Relaxed crystal structures

KOH (P4/nmm), relaxed in r2SCAN:
{"group": "P4/nmm", "origin": 2, "cell": {"a": 5.03, "c": 3.198}, "sites": [["K", "2a", 0.75, 0.25, 0], ["O", "2c", 0.25, 0.25, 0.3355], ["H", "2c", 0.25, 0.25, 0.6364]]}

Na2O (P4/nmm), relaxed in r2SCAN:
{"group": "P4/nmm", "origin": 2, "cell": {"a": 3.74, "c": 5.831}, "sites": [["Na", "2c", 0.25, 0.25, 0.3856], ["Na", "2a", 0.75, 0.25, 0], ["O", "2c", 0.25, 0.25, 0.7695]]}

RbHSe (P4/nmm), relaxed in r2SCAN:
{"group": "P4/nmm", "origin": 2, "cell": {"a": 6.316, "c": 4.004}, "sites": [["Rb", "2a", 0.75, 0.25, 0], ["Se", "2c", 0.25, 0.25, 0.4256], ["H", "2c", 0.25, 0.25, 0.7923]]}

KHS (P4/nmm), relaxed in r2SCAN:
{"group": "P4/nmm", "origin": 2, "cell": {"a": 5.91, "c": 3.861}, "sites": [["K", "2a", 0.75, 0.25, 0], ["S", "2c", 0.25, 0.25, 0.34], ["H", "2c", 0.25, 0.25, 0.6879]]}
